Relaxed crystal structures

Ge2SiS6 (Ibam), relaxed in HSE06:
{"group": "Ibam", "cell": {"a": 6.015, "b": 12.797, "c": 11.408}, "sites": [["Ge", "8j", 0.0899, 0.1684, 0], ["Si", "4a", 0, 0, 0.25], ["S", "8j", 0.2197, 0.3322, 0], ["S", "16k", 0.2394, 0.0892, 0.1559]]}

Ag2GeF6 (P321), relaxed in HSE06:
{"group": "P321", "cell": {"a": 9.645, "c": 5.358}, "sites": [["Ag", "3e", 0.3737, 0, 0], ["Ag", "3f", 0.709, 0, 0.5], ["Ge", "1a", 0, 0, 0], ["Ge", "2d", "1/3", "2/3", 0.4405], ["F", "6g", 0.0955, 0.9186, 0.8086], ["F", "6g", 0.5056, 0.7155, 0.6292], ["F", "6g", 0.1624, 0.6207, 0.2433]]}

CsAgGeF6 (F-43m), relaxed in HSE06:
{"group": "F-43m", "cell": {"a": 8.739}, "sites": [["Ge", "4a", 0, 0, 0], ["Ag", "4b", 0.5, 0.5, 0.5], ["Cs", "4c", 0.25, 0.25, 0.25], ["F", "24f", 0.2071, 0, 0]]}

KAgGeF6 (P312), relaxed in HSE06:
{"group": "P312", "cell": {"a": 5.883, "c": 5.254}, "sites": [["K", "1a", 0, 0, 0], ["Ag", "1d", "1/3", "2/3", 0.5], ["Ge", "1f", "2/3", "1/3", 0.5], ["F", "6l", 0.4147, 0.0816, 0.6966]]}

RbAgGeF6 (F-43m), relaxed in HSE06:
{"group": "F-43m", "cell": {"a": 8.588}, "sites": [["Ge", "4a", 0, 0, 0], ["Ag", "4b", 0.5, 0.5, 0.5], ["Rb", "4c", 0.25, 0.25, 0.25], ["F", "24f", 0.2102, 0, 0]]}

LiAgGeF6 (P-31c), relaxed in HSE06:
{"group": "P-31c", "cell": {"a": 5.141, "c": 10.65}, "sites": [["Ag", "2b", 0, 0, 0], ["Li", "2c", "1/3", "2/3", 0.25], ["Ge", "2d", "2/3", "1/3", 0.25], ["F", "12i", 0.3888, 0.0343, 0.154]]}

NaAgGeF6 (P321), relaxed in HSE06:
{"group": "P321", "cell": {"a": 9.276, "c": 5.404}, "sites": [["Ag", "3e", 0.3834, 0, 0], ["Na", "3f", 0.7149, 0, 0.5], ["Ge", "1a", 0, 0, 0], ["Ge", "2d", "1/3", "2/3", 0.5016], ["F", "6g", 0.0938, 0.9107, 0.8069], ["F", "6g", 0.3994, 0.5506, 0.692], ["F", "6g", 0.2533, 0.7711, 0.3122]]}

NaAgGeF6 (P-31c), relaxed in HSE06:
{"group": "P-31c", "cell": {"a": 5.598, "c": 9.814}, "sites": [["Ag", "2b", 0, 0, 0], ["Na", "2c", "1/3", "2/3", 0.25], ["Ge", "2d", "2/3", "1/3", 0.25], ["F", "12i", 0.4038, 0.0655, 0.1456]]}

RbAgGeF6 (P63mc), relaxed in HSE06:
{"group": "P6_3mc", "cell": {"a": 6.293, "c": 10.614}, "sites": [["Rb", "2a", 0, 0, 0.49], ["Ge", "2b", "1/3", "2/3", 0.563], ["Ag", "2b", "1/3", "2/3", 0.8593], ["F", "6c", 0.4688, 0.5312, 0.4646], ["F", "6c", 0.1988, 0.8012, 0.6616]]}

KAgGeF6 (P321), relaxed in HSE06:
{"group": "P321", "cell": {"a": 9.67, "c": 5.746}, "sites": [["K", "3e", 0.3878, 0, 0], ["Ag", "3f", 0.7222, 0, 0.5], ["Ge", "1a", 0, 0, 0], ["Ge", "2d", "1/3", "2/3", 0.5008], ["F", "6g", 0.0917, 0.9152, 0.8197], ["F", "6g", 0.3947, 0.5545, 0.6818], ["F", "6g", 0.2619, 0.7706, 0.3203]]}

NaAgGeF6 (P21/c), relaxed in HSE06:
{"group": "P2_1/c", "cell": {"a": 5.406, "b": 10.092, "c": 9.652, "beta": 89.51}, "sites": [["Na", "4e", 0.224, 0.052, 0.3465], ["Ag", "4e", 0.2376, 0.6578, 0.4771], ["Ge", "4e", 0.2844, 0.1293, 0.7383], ["F", "4e", 0.0109, 0.0779, 0.8348], ["F", "4e", 0.1292, 0.2254, 0.1764], ["F", "4e", 0.1713, 0.0329, 0.5953], ["F", "4e", 0.3903, 0.2286, 0.8801], ["F", "4e", 0.4359, 0.6596, 0.8595], ["F", "4e", 0.4433, 0.5138, 0.3081]]}

NaAgGeF6 (Pnn2), relaxed in HSE06:
{"group": "Pnn2", "cell": {"a": 5.685, "b": 5.898, "c": 8.797}, "sites": [["Na", "2a", 0, 0, 0], ["Ag", "2a", 0, 0, 0.4374], ["Ge", "2b", 0, 0.5, 0.7116], ["F", "4c", 0.1169, 0.3147, 0.8562], ["F", "4c", 0.1352, 0.3276, 0.5651], ["F", "4c", 0.2341, 0.1641, 0.2077]]}

NaAgGeF6 (P321), relaxed in HSE06:
{"group": "P321", "cell": {"a": 9.521, "c": 5.207}, "sites": [["Na", "3e", 0.3744, 0, 0], ["Ag", "3f", 0.7089, 0, 0.5], ["Ge", "1a", 0, 0, 0], ["Ge", "2d", "1/3", "2/3", 0.5072], ["F", "6g", 0.1016, 0.9215, 0.8053], ["F", "6g", 0.4084, 0.5638, 0.7086], ["F", "6g", 0.2654, 0.7759, 0.3065]]}
